Relaxed point defects in Sr2TiO4 (I4/mmm)

Each is one defect in a periodic cell, named by the atoms that it adds and removes. Nearby atoms may have rearranged, and its site needn't be the most stable one. Unless it was free, the lattice is the bulk crystal's, which may come from another functional.

One interstitial H atom (HO36Sr18Ti9, charge +1), loosely relaxed in r2SCAN:
64
Lattice="-5.8329 -5.8329 -6.2925 -5.8329 5.8329 -6.2925 5.8329 -5.8329 -6.2925" pbc="T T T"
H -5.012 -5.835 -17.099
O -3.884 -7.778 -14.562
O -7.771 -3.876 -14.563
O -3.885 -3.884 -14.563
Sr -1.962 -5.834 -14.406
Sr -1.99 -1.999 -14.422
Sr -5.844 -1.948 -14.405
Sr -5.808 -5.835 -14.316
Ti -3.88 -7.784 -12.556
O -1.944 -7.787 -12.572
O -3.891 -5.834 -12.557
O -0.014 -5.834 -12.591
O -5.832 -3.881 -12.568
Ti -3.88 -3.885 -12.555
O -1.944 -3.882 -12.57
O -7.797 -1.948 -12.562
O -3.886 -1.942 -12.586
Ti -7.805 -0.002 -12.527
O -9.793 -0.003 -12.308
Sr -1.942 -1.934 -10.758
Sr -1.941 -5.84 -10.734
Sr -5.821 -1.943 -10.739
O 0.014 -7.788 -10.594
O -3.869 -3.874 -10.59
O 0.002 -3.881 -10.593
O -7.688 -0.005 -10.575
O -3.866 0.002 -10.612
O -0.085 0.001 -10.446
O -5.728 -5.833 -8.33
O 1.952 -5.839 -8.274
O -5.835 -1.951 -8.269
O -1.938 -1.962 -8.27
O -5.833 1.949 -8.268
O -2.072 -5.83 -8.224
Sr 0 -3.888 -8.115
Sr -3.852 -3.843 -8.13
Sr 3.834 -3.837 -8.134
Sr -3.884 -0.004 -8.134
Sr -3.849 3.843 -8.134
O -0.012 -5.834 -6.309
Ti 1.925 -5.834 -6.304
O 3.92 -5.832 -6.324
O -5.832 -3.909 -6.307
O -1.963 -3.887 -6.272
O 1.947 -3.893 -6.291
O 0.001 -1.955 -6.277
Ti -5.836 -1.939 -6.299
O -3.886 -1.923 -6.291
Ti -1.935 -1.939 -6.305
O -1.927 -0.001 -6.293
Ti -5.835 1.936 -6.298
O -3.886 1.922 -6.296
Ti -1.936 1.935 -6.305
O -5.831 3.908 -6.304
Sr 3.893 -3.895 -4.463
Sr -3.891 0.008 -4.454
Sr -0.007 -0.004 -4.483
Sr 0.006 -3.891 -4.446
Sr -3.833 -3.73 -4.442
Sr -3.836 3.715 -4.438
O 1.96 -1.964 -4.299
O -1.962 -1.932 -4.293
O -1.953 1.932 -4.294
Ti -0.025 -0.002 -0.221

One interstitial H atom (HO36Sr18Ti9, charge -1), loosely relaxed in r2SCAN:
64
Lattice="-5.8329 -5.8329 -6.2925 -5.8329 5.8329 -6.2925 5.8329 -5.8329 -6.2925" pbc="T T T"
O -5.822 -5.831 -16.908
O -3.885 -7.763 -14.592
O -3.817 -3.891 -14.597
Sr -5.828 -5.792 -14.44
Sr -1.942 -5.797 -14.428
Sr -5.826 -1.985 -14.441
Sr -1.945 -1.985 -14.423
O -5.854 -3.89 -12.714
O -1.943 -7.783 -12.605
O -3.883 -5.835 -12.589
Ti -3.909 -3.889 -12.554
Ti 0.023 -3.889 -12.556
O -3.885 -1.946 -12.586
O -1.945 -3.891 -12.459
O -7.777 -1.965 -12.512
Sr -9.692 -1.926 -10.768
Sr -5.862 -1.917 -10.768
Sr -1.943 -5.841 -10.706
O -4.196 -3.893 -10.666
O 0.305 -3.891 -10.667
Sr -1.944 -1.939 -10.711
O 0.011 -7.781 -10.618
O -3.896 0.003 -10.617
O -7.78 0.056 -10.618
H -1.951 -3.88 -9.475
O -1.945 -6.124 -8.254
O 1.951 -5.848 -8.298
O -5.835 -1.936 -8.299
O -1.942 -1.655 -8.253
O -5.905 1.944 -8.303
O -1.945 1.945 -8.329
Sr -3.874 -3.89 -8.208
Sr -0.007 -3.89 -8.211
Sr -3.894 0.037 -8.151
Sr -3.893 3.85 -8.151
Sr 3.886 -3.887 -8.142
O -1.943 -3.889 -6.453
Ti -1.943 -5.852 -6.36
Ti -1.944 -1.928 -6.359
O -3.868 1.943 -6.427
O -3.888 -5.826 -6.323
O 0.001 -5.825 -6.326
Ti 1.944 -5.835 -6.318
O 3.889 -5.828 -6.311
O -5.839 -3.889 -6.321
O 1.952 -3.891 -6.321
O -3.888 -1.952 -6.324
O 0.001 -1.954 -6.326
Ti -5.832 -1.945 -6.319
Ti 1.943 -1.946 -6.319
O -5.837 -0.001 -6.297
Ti -1.944 1.943 -6.295
O -5.836 3.888 -6.295
O -1.945 0.018 -6.22
Sr -3.861 -3.889 -4.503
Sr -0.027 -3.89 -4.502
Sr 3.889 -3.89 -4.487
Sr -3.86 -0.022 -4.475
Sr -0.03 -0.03 -4.476
O -1.944 -2.003 -4.324
O 1.937 -1.949 -4.326
O -1.941 1.942 -4.306
O -0.005 -0.01 -2.005
Ti 0.002 -0.002 -0.024

One interstitial H atom (HO96Sr48Ti24, atomic moments summing to 0.7 μB), relaxed in r2SCAN:
169
Lattice="-11.6657 7.7772 0 -11.6657 -7.7772 0 0 7.7772 12.585" pbc="T T T"
Ti -19.443 0 -0.001
Ti -7.777 0 -0.001
Ti -15.556 3.889 0.002
O -13.61 3.889 0.047
Ti -11.664 3.889 0.002
Sr -17.497 -1.943 1.828
Sr -13.61 -1.95 1.827
Sr -9.723 -1.944 1.828
Sr -5.836 -1.945 1.828
Sr -21.389 1.944 1.828
Sr -17.502 1.945 1.828
Sr -13.61 1.901 1.82
Sr -9.718 1.945 1.828
Sr -5.831 1.943 1.828
Sr -1.944 1.95 1.827
Sr -9.718 5.832 1.828
Sr -13.61 5.877 1.82
O -15.553 -3.889 1.988
O -11.667 -3.888 1.989
O -7.78 -3.889 1.987
O -19.443 0 1.989
O -15.552 -0.006 1.986
O -11.668 -0.005 1.986
O -7.777 -0.001 1.989
O -3.886 0.005 1.986
O -15.645 3.889 1.985
O -11.575 3.889 1.985
O -7.775 3.888 1.987
O -11.668 7.782 1.985
H -13.61 3.889 3.144
O -13.61 -1.946 4.305
O -9.723 -1.947 4.303
O -21.388 1.946 4.303
O -17.503 1.945 4.305
O -13.61 1.854 4.307
O -9.716 1.945 4.305
O -5.831 1.946 4.303
O -1.944 1.945 4.305
O -17.503 5.831 4.305
O -9.716 5.832 4.305
O -5.831 5.83 4.303
O -13.61 5.923 4.306
Sr -11.669 -3.889 4.465
Sr -15.554 -0.005 4.464
Sr -11.666 -0.004 4.464
Sr -7.777 -0.001 4.462
Sr -19.448 3.888 4.464
Sr -15.597 3.888 4.469
Sr -11.623 3.888 4.469
Sr -7.771 3.888 4.464
Sr -3.885 3.888 4.465
Sr -15.553 7.781 4.464
Sr -11.666 7.781 4.464
Sr -7.777 7.777 4.462
O -13.61 3.889 6.246
Ti -13.61 -1.945 6.297
O -11.666 -1.945 6.295
Ti -9.722 -1.945 6.294
O -13.61 -0.004 6.314
O -9.721 -0.001 6.295
O -5.833 0 6.294
O -19.444 1.943 6.296
Ti -17.501 1.941 6.295
O -15.556 1.947 6.293
Ti -13.61 1.943 6.29
O -11.664 1.947 6.293
Ti -9.719 1.942 6.295
O -7.776 1.942 6.296
Ti -5.832 1.945 6.293
O -3.888 1.945 6.294
O -21.387 3.888 6.294
O -17.505 3.888 6.297
O -9.714 3.888 6.297
O -5.832 3.888 6.294
O -1.945 3.888 6.297
O -19.444 5.834 6.295
Ti -17.501 5.835 6.295
O -15.556 5.83 6.292
Ti -13.61 5.834 6.289
O -11.664 5.83 6.293
Ti -9.719 5.835 6.295
O -7.776 5.834 6.295
Ti -5.832 5.832 6.294
O -3.888 5.832 6.294
O -13.61 7.781 6.314
O -9.721 7.778 6.294
O -5.833 7.776 6.295
Ti -13.61 9.722 6.296
O -11.666 9.722 6.294
Ti -9.722 9.722 6.294
Sr -15.556 -0.001 8.121
Sr -11.664 -0.001 8.121
Sr -7.778 0 8.124
Sr -19.444 3.888 8.121
Sr -15.553 3.889 8.118
Sr -11.667 3.889 8.118
Sr -7.776 3.888 8.121
Sr -3.885 3.888 8.123
Sr -15.556 7.778 8.12
Sr -11.664 7.778 8.12
Sr -7.778 7.777 8.124
Sr -11.67 11.666 8.123
O -17.499 1.944 8.284
O -9.721 1.944 8.283
O -5.831 1.946 8.284
O -13.61 1.957 8.277
O -21.389 5.831 8.284
O -17.499 5.833 8.283
O -13.61 5.82 8.277
O -9.722 5.833 8.283
O -5.831 5.831 8.284
O -1.944 5.829 8.288
O -13.61 9.726 8.288
O -9.724 9.723 8.284
O -11.667 0.002 10.591
O -15.554 3.889 10.591
O -11.666 3.889 10.591
O -7.785 3.889 10.591
O -19.443 7.778 10.594
O -15.553 7.776 10.592
O -11.667 7.776 10.591
O -7.777 7.778 10.595
O -3.887 7.78 10.591
O -15.54 11.666 10.6
O -11.68 11.666 10.6
O -7.77 11.666 10.591
Sr -9.721 1.946 10.755
Sr -13.61 1.95 10.753
Sr -21.386 5.834 10.755
Sr -17.499 5.832 10.755
Sr -13.61 5.828 10.754
Sr -9.721 5.832 10.755
Sr -5.834 5.835 10.755
Sr -1.944 5.831 10.758
Sr -17.499 9.72 10.755
Sr -13.61 9.723 10.758
Sr -9.721 9.72 10.755
Sr -5.833 9.722 10.755
Ti -11.664 0.003 12.58
O -11.665 1.946 12.581
O -17.498 3.889 12.583
Ti -15.555 3.889 12.582
O -13.61 3.889 12.583
Ti -11.665 3.889 12.582
O -9.722 3.889 12.583
Ti -7.777 3.889 12.581
O -5.837 3.889 12.562
O -19.443 5.833 12.583
O -15.555 5.832 12.581
O -11.665 5.832 12.58
O -7.778 5.833 12.583
O -3.885 5.835 12.583
O -21.387 7.777 12.581
O -17.499 7.778 12.581
Ti -15.556 7.775 12.581
O -13.61 7.769 12.578
Ti -11.664 7.775 12.581
O -9.721 7.778 12.581
O -5.833 7.777 12.581
Ti -3.89 7.78 12.58
O -1.944 7.786 12.577
O -19.443 9.721 12.583
O -15.551 9.719 12.583
O -11.669 9.72 12.583
O -7.777 9.721 12.583
O -3.89 9.723 12.581
O -9.717 11.666 12.562
Ti -7.777 11.666 12.581
O -11.669 13.612 12.583

N in place of one O atom (NO35Sr18Ti9, charge +1), loosely relaxed in r2SCAN:
63
Lattice="-5.8329 -5.8329 -6.2925 -5.8329 5.8329 -6.2925 5.8329 -5.8329 -6.2925" pbc="T T T"
O -5.831 -5.55 -16.981
O -3.87 -3.893 -14.562
Sr -5.832 -5.807 -14.435
Sr -2.056 -5.766 -14.38
Sr -9.706 -1.935 -14.412
Sr -5.832 -1.923 -14.392
Sr -1.958 -1.935 -14.413
O -1.949 -7.689 -12.589
O -3.924 -5.808 -12.571
Ti -7.769 -3.872 -12.572
O -5.832 -3.853 -12.563
Ti -3.895 -3.872 -12.572
O -1.948 -3.883 -12.576
O -7.753 -1.944 -12.558
O -3.911 -1.944 -12.559
O -9.693 -0.02 -12.58
O -1.971 -0.02 -12.581
Ti -3.898 -7.754 -12.542
O 0 -1.93 -12.482
Ti -7.761 -0.008 -12.54
O -5.832 -0.016 -12.529
Ti -3.903 -0.008 -12.541
Ti 0.001 -7.714 -12.42
Sr -9.714 -1.926 -10.757
Sr -1.95 -1.924 -10.756
Sr -5.831 -5.806 -10.73
Sr -1.976 -5.773 -10.736
Sr -5.832 -2.009 -10.729
O 0.001 -7.833 -10.575
O -3.872 -7.746 -10.591
O 0.001 -3.998 -10.607
O -3.867 -3.87 -10.583
O -7.748 -0.044 -10.545
O -3.916 -0.044 -10.545
O -1.888 -5.841 -8.258
O 1.889 -5.839 -8.258
O -1.915 -1.935 -8.275
O 1.916 -1.937 -8.275
O -1.962 1.94 -8.27
O -5.833 2.046 -8.268
Sr -3.664 -3.955 -8.135
Sr 3.667 -3.955 -8.133
Sr 0 -3.879 -8.106
Sr -3.775 0.068 -8.088
O -5.831 -2.894 -7.928
N -5.831 -3.761 -6.699
O -5.832 -0.011 -6.473
Ti -5.832 -5.784 -6.394
O -3.882 -1.855 -6.296
O 0.001 -1.926 -6.263
O -1.906 0.025 -6.278
O -3.884 1.949 -6.284
Ti -5.832 1.99 -6.314
O -1.93 -3.884 -6.24
O 1.93 -3.884 -6.24
Ti -1.933 -1.921 -6.25
Sr -3.863 -3.88 -4.457
Sr 3.864 -3.88 -4.459
Sr 0 -3.88 -4.43
Sr -3.856 0.06 -4.444
O -1.957 -1.913 -4.298
O -1.965 1.963 -4.291
O 0.001 -0.148 -1.998

N in place of one O atom (NO35Sr18Ti9, charge +3, atomic moments summing to 1.5 μB), loosely relaxed in r2SCAN:
63
Lattice="-5.8329 -5.8329 -6.2925 -5.8329 5.8329 -6.2925 5.8329 -5.8329 -6.2925" pbc="T T T"
O -3.808 -7.753 -14.565
O -3.856 -3.875 -14.578
Sr -5.833 -5.78 -14.449
Sr -1.996 -5.776 -14.442
Sr -5.833 -2.014 -14.384
Sr -9.681 -1.935 -14.426
Sr -1.987 -1.932 -14.426
O -3.859 -5.83 -12.602
O -5.834 -3.877 -12.605
Ti -3.884 -3.881 -12.586
O -1.932 -3.878 -12.6
O -7.801 -1.939 -12.606
O -3.866 -1.939 -12.606
O -1.867 -7.865 -12.512
Ti -0.001 -0.083 -12.54
O -0.001 -5.865 -12.435
N -0.001 -9.451 -11.681
Sr -2.059 -5.762 -10.784
Sr -5.834 -1.921 -10.798
Sr -5.836 -5.803 -10.733
Sr -9.694 -1.938 -10.749
Sr -1.974 -1.941 -10.749
O -0.002 -8.707 -10.632
O -3.866 -3.901 -10.62
O -0.001 -3.81 -10.641
O -0.002 -0.144 -10.615
O -7.713 -0.02 -10.623
O -3.954 -0.02 -10.624
O -1.946 -5.877 -8.327
O 1.943 -5.876 -8.327
O -5.835 -1.956 -8.319
O -2.028 -1.919 -8.272
O -5.835 1.831 -8.263
O -1.978 1.958 -8.285
O -5.833 -5.473 -8.158
Sr -3.796 -3.91 -8.161
Sr -0.002 -3.894 -8.162
Sr 3.796 -3.911 -8.161
Sr -3.84 0.059 -8.151
Ti -5.834 -1.797 -6.541
O -0.001 -5.872 -6.366
O -0.001 -1.892 -6.359
O -5.834 3.925 -6.446
Ti -1.921 -5.845 -6.343
Ti 1.919 -5.845 -6.343
O -3.9 -5.711 -6.276
O 3.897 -5.71 -6.275
O -1.868 -3.885 -6.341
O 1.866 -3.885 -6.343
Ti -1.916 -1.928 -6.338
Ti 1.913 -1.928 -6.338
O -1.977 0.003 -6.311
Ti -5.834 1.975 -6.3
O -3.904 1.955 -6.306
Ti -1.951 1.952 -6.293
O -3.969 -2.032 -6.219
Sr 0 -3.89 -4.485
Sr -3.773 0.071 -4.491
Sr -3.509 -3.962 -4.399
Sr 3.505 -3.96 -4.398
O -1.905 -1.937 -4.316
O 1.901 -1.935 -4.316
O -1.969 1.933 -4.327

N in place of one O atom (NO35Sr18Ti9, atomic moments summing to 0.7 μB), loosely relaxed in r2SCAN:
63
Lattice="-5.8329 -5.8329 -6.2925 -5.8329 5.8329 -6.2925 5.8329 -5.8329 -6.2925" pbc="T T T"
O -5.833 -5.75 -16.905
O -3.877 -3.892 -14.575
Sr -5.835 -5.82 -14.418
Sr -1.951 -5.828 -14.414
Sr -5.834 -1.962 -14.418
Sr -1.952 -1.955 -14.415
O -1.963 -7.718 -12.586
O -3.909 -5.829 -12.586
O -5.834 -3.891 -12.585
Ti -3.894 -3.891 -12.586
O -1.953 -3.891 -12.586
O -7.759 -1.953 -12.586
O -3.909 -1.953 -12.586
O -9.705 -0.065 -12.586
O -1.963 -0.065 -12.586
Ti -7.776 -0.008 -12.586
O -5.834 -0.005 -12.586
Ti -3.892 -0.008 -12.586
Sr -5.834 -5.821 -10.754
Sr -1.952 -5.827 -10.758
Sr -5.835 -1.961 -10.753
Sr -1.953 -1.954 -10.757
O -0.001 -7.865 -10.612
O -3.876 -3.891 -10.597
O -0.002 -3.891 -10.592
O -7.767 -0.01 -10.592
O -3.902 -0.01 -10.592
O -1.933 -5.843 -8.287
O 1.931 -5.843 -8.287
O -5.835 -5.749 -8.267
O -5.833 -2.033 -8.267
O -1.932 -1.939 -8.286
O 1.929 -1.938 -8.287
O -5.834 1.942 -8.287
O -1.959 1.942 -8.282
Sr -3.841 -3.891 -8.134
Sr 0 -3.892 -8.122
Sr 3.839 -3.89 -8.134
Sr -3.883 0.005 -8.122
Sr -3.884 3.879 -8.121
N -5.834 -3.891 -6.293
O -1.957 -3.891 -6.294
O 1.955 -3.891 -6.293
Ti -5.834 -1.933 -6.294
O -3.872 -1.885 -6.293
Ti -1.943 -1.941 -6.293
O -0.001 -1.944 -6.293
Ti 1.941 -1.941 -6.293
O -5.834 0.02 -6.294
O -1.926 0.004 -6.293
Ti -5.834 1.942 -6.293
O -3.882 1.941 -6.294
Ti -1.942 1.942 -6.293
O -5.834 3.863 -6.293
Ti -5.834 5.817 -6.293
Sr -3.841 -3.89 -4.452
Sr -0.002 -3.891 -4.465
Sr 3.84 -3.891 -4.452
Sr -3.884 0.007 -4.465
Sr -3.883 3.877 -4.465
O -1.934 -1.939 -4.3
O 1.932 -1.94 -4.3
O -1.959 1.941 -4.304

N in place of one O atom (NO35Sr18Ti9, charge +2, atomic moments summing to 0.7 μB), loosely relaxed in r2SCAN:
63
Lattice="-5.8329 -5.8329 -6.2925 -5.8329 5.8329 -6.2925 5.8329 -5.8329 -6.2925" pbc="T T T"
O -3.838 -7.75 -14.56
O -7.794 -3.864 -14.572
O -3.875 -3.865 -14.572
Sr -5.834 -5.797 -14.436
Sr -1.977 -5.768 -14.428
Sr -5.835 -2.002 -14.412
Sr -9.714 -1.924 -14.41
Sr -1.952 -1.928 -14.41
O -3.897 -5.813 -12.595
Ti -7.779 -3.876 -12.583
Ti -3.889 -3.876 -12.583
O -1.945 -3.879 -12.581
Ti -0.001 -3.859 -12.554
O -5.834 -3.84 -12.599
O -7.787 -1.933 -12.596
O -3.881 -1.933 -12.596
O -1.916 -7.763 -12.541
Ti -0.001 -0.047 -12.481
O -0.002 -5.834 -12.395
N -0.001 -9.566 -12.126
O -0.001 -8.817 -10.97
Sr -2.068 -5.765 -10.768
Sr -5.835 -1.913 -10.777
Sr -5.831 -5.815 -10.73
Sr -9.7 -1.948 -10.733
Sr -1.968 -1.946 -10.733
O -3.877 -3.895 -10.604
O -0.003 -3.792 -10.606
O 0 -0.182 -10.583
O -7.727 -0.006 -10.61
O -3.942 -0.007 -10.61
O -1.937 -5.871 -8.314
O 1.936 -5.874 -8.314
O -5.834 -1.96 -8.308
O -1.998 -1.92 -8.267
O -5.833 1.84 -8.254
O -5.836 -5.573 -8.186
Sr 0.001 -3.887 -8.153
Sr -3.849 -3.903 -8.136
Sr 3.845 -3.9 -8.136
Sr -3.857 0.063 -8.135
Ti -5.834 -1.826 -6.491
O -5.834 3.903 -6.394
O -0.001 -5.858 -6.347
O -3.888 -5.757 -6.273
Ti -1.925 -5.842 -6.33
Ti 1.923 -5.842 -6.33
O 3.886 -5.758 -6.275
O -1.9 -3.882 -6.333
O 1.898 -3.882 -6.333
Ti -1.927 -1.928 -6.332
O -0.001 -1.911 -6.328
Ti 1.925 -1.928 -6.332
O -1.938 0.02 -6.302
O -3.891 1.953 -6.289
O -3.919 -1.931 -6.248
Sr -0.002 -3.883 -4.464
Sr -3.771 0.069 -4.476
Sr 3.579 -3.95 -4.4
Sr -3.58 -3.948 -4.399
O -1.912 -1.934 -4.302
O 1.909 -1.939 -4.302
O -1.957 1.935 -4.311

N in place of one O atom (NO95Sr48Ti24, charge -1), relaxed in r2SCAN:
168
Lattice="-11.6657 7.7772 0 -11.6657 -7.7772 0 0 7.7772 12.585" pbc="T T T"
Ti -11.666 -7.703 0.002
N -11.666 -5.833 0.001
Ti -11.666 -3.962 0
Ti -15.549 -3.885 -0.001
O -13.629 -3.854 -0.001
O -9.703 -3.853 0
Ti -7.783 -3.885 -0.001
O -19.428 -1.95 0
O -15.568 -1.939 0
O -11.666 -1.903 -0.001
O -7.763 -1.939 0
O -3.903 -1.95 0
O -21.368 -0.036 0
Ti -19.449 -0.004 0
O -17.499 0.003 0
Ti -15.554 0 0
O -13.617 0.01 0
Ti -11.666 -0.012 0
O -9.714 0.01 0
Ti -7.777 0 0
O -5.833 0.003 0
Ti -3.883 -0.004 0
O -1.963 -0.036 0
O -19.448 1.944 -0.001
O -15.561 1.944 -0.001
O -11.666 1.944 0
O -7.771 1.944 -0.001
O -3.883 1.944 -0.001
O -17.498 3.884 0
Ti -15.554 3.888 0
O -13.617 3.878 -0.001
Ti -11.666 3.9 -0.001
O -9.715 3.878 -0.001
Ti -7.777 3.888 0
O -5.833 3.884 0
O -11.666 5.791 -0.001
Sr -13.588 -1.95 1.816
Sr -9.743 -1.95 1.816
Sr -17.499 -1.944 1.824
Sr -5.833 -1.944 1.824
Sr -21.382 1.945 1.828
Sr -17.497 1.944 1.822
Sr -13.599 1.944 1.821
Sr -9.732 1.944 1.821
Sr -5.834 1.944 1.822
Sr -1.949 1.945 1.828
Sr -13.588 5.838 1.816
Sr -9.743 5.838 1.816
O -15.563 -3.89 1.995
O -7.768 -3.89 1.995
O -11.666 -3.835 2.016
O -19.433 0 1.995
O -15.557 0.002 1.994
O -11.666 0.019 2.003
O -7.774 0.002 1.994
O -3.898 -0.001 1.995
O -15.556 3.885 1.994
O -11.666 3.869 2.003
O -7.775 3.885 1.994
O -11.665 7.724 2.015
O -13.612 -1.942 4.305
O -9.719 -1.942 4.305
O -21.385 1.944 4.306
O -17.5 1.944 4.303
O -13.614 1.944 4.304
O -9.717 1.944 4.304
O -5.831 1.944 4.303
O -1.946 1.943 4.306
O -17.499 5.832 4.303
O -13.612 5.83 4.305
O -9.719 5.83 4.305
O -5.833 5.832 4.303
Sr -11.666 -3.886 4.459
Sr -15.552 -0.001 4.458
Sr -11.666 0.003 4.46
Sr -7.779 -0.001 4.458
Sr -19.442 3.89 4.46
Sr -15.553 3.888 4.458
Sr -11.666 3.884 4.46
Sr -7.779 3.888 4.458
Sr -3.89 3.89 4.46
Sr -15.555 7.774 4.46
Sr -11.666 7.774 4.459
Sr -7.777 7.774 4.46
Ti -13.611 -1.945 6.292
O -11.666 -1.945 6.293
Ti -9.72 -1.945 6.292
O -13.611 0 6.293
O -9.721 0 6.293
O -5.833 0 6.292
O -19.442 1.944 6.293
Ti -17.499 1.944 6.292
O -15.555 1.944 6.292
Ti -13.61 1.944 6.293
O -11.666 1.944 6.289
Ti -9.721 1.944 6.293
O -7.776 1.944 6.292
Ti -5.833 1.944 6.292
O -3.889 1.944 6.293
O -21.386 3.888 6.292
O -17.499 3.888 6.292
O -13.611 3.888 6.293
O -9.72 3.888 6.293
O -5.833 3.888 6.292
O -1.945 3.888 6.292
O -19.441 5.833 6.292
Ti -17.499 5.832 6.292
O -15.556 5.833 6.292
Ti -13.611 5.832 6.292
O -11.666 5.832 6.293
Ti -9.72 5.832 6.292
O -7.776 5.833 6.292
Ti -5.833 5.832 6.292
O -3.89 5.833 6.292
O -13.611 7.777 6.292
O -9.721 7.777 6.292
O -5.833 7.777 6.292
Ti -13.61 9.721 6.292
O -11.666 9.721 6.295
Ti -9.721 9.721 6.292
Sr -15.555 -0.003 8.124
Sr -11.666 -0.003 8.126
Sr -7.777 -0.003 8.124
Sr -19.444 3.889 8.126
Sr -15.555 3.89 8.124
Sr -11.666 3.891 8.126
Sr -7.776 3.891 8.124
Sr -3.887 3.889 8.126
Sr -15.552 7.776 8.126
Sr -11.666 7.781 8.124
Sr -7.779 7.776 8.126
Sr -11.666 11.662 8.124
O -17.497 1.944 8.281
O -13.612 1.944 8.278
O -9.72 1.944 8.278
O -5.834 1.944 8.281
O -21.385 5.831 8.28
O -17.499 5.832 8.281
O -13.613 5.835 8.28
O -9.719 5.835 8.28
O -5.833 5.832 8.281
O -1.947 5.83 8.28
O -13.614 9.721 8.28
O -9.718 9.721 8.28
O -11.666 -0.052 10.569
O -15.564 3.888 10.59
O -11.666 3.941 10.569
O -7.768 3.888 10.59
O -19.434 7.777 10.59
O -15.557 7.779 10.59
O -11.666 7.796 10.581
O -7.774 7.779 10.591
O -3.897 7.777 10.59
O -11.666 11.646 10.581
O -15.557 11.663 10.591
O -7.775 11.663 10.591
Sr -13.614 1.944 10.757
Sr -9.717 1.944 10.757
Sr -21.41 5.839 10.769
Sr -17.499 5.833 10.761
Sr -13.588 5.827 10.769
Sr -9.743 5.827 10.769
Sr -5.832 5.833 10.761
Sr -1.921 5.839 10.769
Sr -17.498 9.72 10.762
Sr -13.599 9.721 10.763
Sr -9.732 9.721 10.763
Sr -5.834 9.72 10.762

Sb in place of one Ti atom (O36SbSr18Ti8, charge +1), loosely relaxed in r2SCAN:
63
Lattice="-5.8329 -5.8329 -6.2925 -5.8329 5.8329 -6.2925 5.8329 -5.8329 -6.2925" pbc="T T T"
O -3.884 -3.887 -14.578
Sr -1.949 -5.835 -14.42
Sr -5.831 -1.953 -14.421
Sr -1.988 -1.99 -14.425
O -1.943 -7.778 -12.585
O -3.894 -5.836 -12.585
O -5.832 -3.898 -12.585
Ti -3.892 -3.895 -12.586
O -1.943 -3.894 -12.586
O -7.769 -1.948 -12.586
O -3.895 -1.948 -12.585
O -5.832 -0.002 -12.585
Ti -3.915 -0.003 -12.585
O -1.947 -0.004 -12.585
Sr -1.949 -5.835 -10.751
Sr -5.831 -1.952 -10.751
Sr -1.985 -1.989 -10.747
O 0.002 -7.779 -10.605
O -3.881 -3.889 -10.593
O -0.001 -3.893 -10.605
O -7.775 -0.005 -10.604
O -3.89 -0.001 -10.604
O 0.004 -0.005 -10.602
O -1.94 -5.835 -8.275
O 1.943 -5.837 -8.275
O -1.947 -1.951 -8.285
O -5.833 -1.944 -8.274
O 1.95 -1.949 -8.285
O -5.831 1.935 -8.274
O -1.949 1.946 -8.285
Sr 0.003 -3.886 -8.129
Sr -3.845 -3.845 -8.132
Sr 3.845 -3.849 -8.132
Sr -3.88 -0.005 -8.129
Sr 0.001 -0.003 -8.12
Sr -3.843 3.841 -8.132
O -3.883 -5.836 -6.296
Ti -1.915 -5.835 -6.295
O -5.831 -3.891 -6.292
O -1.936 -3.891 -6.294
O 1.939 -3.89 -6.293
Ti -5.832 -1.918 -6.291
O -3.888 -1.944 -6.292
Ti -1.939 -1.942 -6.293
O 0.001 -1.941 -6.293
Ti 1.941 -1.943 -6.293
O -5.832 -0.004 -6.291
O -1.937 -0.003 -6.293
Ti -5.831 1.913 -6.294
O -3.888 1.937 -6.293
Ti -1.938 1.937 -6.294
O -5.831 3.884 -6.298
Sb -5.832 5.829 -6.293
Sr 0.001 -3.888 -4.458
Sr 3.846 -3.851 -4.454
Sr -3.842 -3.849 -4.454
Sr -3.879 -0.002 -4.457
Sr 0.001 -0.003 -4.467
Sr -3.844 3.843 -4.454
O -1.947 -1.952 -4.301
O 1.95 -1.951 -4.301
O -1.948 1.947 -4.301
O 0.001 0 -1.984

V in place of one Ti atom (O36Sr18Ti8V, charge -1, atomic moments summing to 1.8 μB), loosely relaxed in r2SCAN:
63
Lattice="-5.8329 -5.8329 -6.2925 -5.8329 5.8329 -6.2925 5.8329 -5.8329 -6.2925" pbc="T T T"
O -7.775 -3.884 -14.577
O -3.891 -3.885 -14.577
Sr -1.912 -9.745 -14.41
Sr -1.931 -5.836 -14.41
Sr -5.832 -1.944 -14.415
Sr -1.909 -1.925 -14.41
O -1.948 -7.763 -12.586
O -3.894 -5.836 -12.586
O -5.832 -3.892 -12.585
Ti -3.883 -3.885 -12.586
O -1.948 -3.908 -12.586
O -7.775 -1.954 -12.586
O -3.888 -1.954 -12.586
O -9.724 -0.003 -12.585
Ti -7.796 -0.003 -12.586
O -5.832 -0.003 -12.585
Ti -3.869 -0.003 -12.586
O -1.941 -0.002 -12.586
Sr -1.912 -9.745 -10.762
Sr -1.931 -5.837 -10.761
Sr -5.831 -1.943 -10.756
Sr -1.911 -1.924 -10.761
O 0.003 -7.759 -10.579
O -7.774 -3.884 -10.594
O -3.889 -3.886 -10.595
O -0.001 -3.913 -10.579
O -7.784 -0.004 -10.596
O -3.88 -0.001 -10.596
O 0.002 -0.004 -10.563
O -1.951 -5.835 -8.283
O 1.953 -5.837 -8.283
O -1.939 -1.954 -8.284
O 1.943 -1.954 -8.285
O -5.831 -1.926 -8.3
O -5.832 1.919 -8.3
Sr -3.921 -3.914 -8.117
Sr 0.003 -3.896 -8.123
Sr -3.897 -0.005 -8.118
Sr 0.001 -0.003 -8.122
Sr -3.919 3.907 -8.116
O -1.942 -3.884 -6.294
O 1.944 -3.884 -6.293
O -5.832 -3.845 -6.293
Ti -5.832 -1.967 -6.293
Ti -1.946 -1.953 -6.293
Ti 1.949 -1.952 -6.294
O -3.882 -1.93 -6.293
O 0.002 -1.946 -6.293
O -5.831 -0.003 -6.293
O -1.936 -0.003 -6.293
O -3.882 1.923 -6.294
Ti -1.946 1.947 -6.294
Ti -5.831 1.962 -6.294
O -5.832 3.84 -6.292
V -5.833 5.83 -6.292
Sr -3.92 -3.914 -4.47
Sr 0 -3.894 -4.464
Sr -3.898 -0.001 -4.468
Sr 0.002 -0.003 -4.464
Sr -3.918 3.905 -4.47
O -1.941 -1.954 -4.302
O 1.944 -1.956 -4.302
O 0.001 -0.003 -2.024
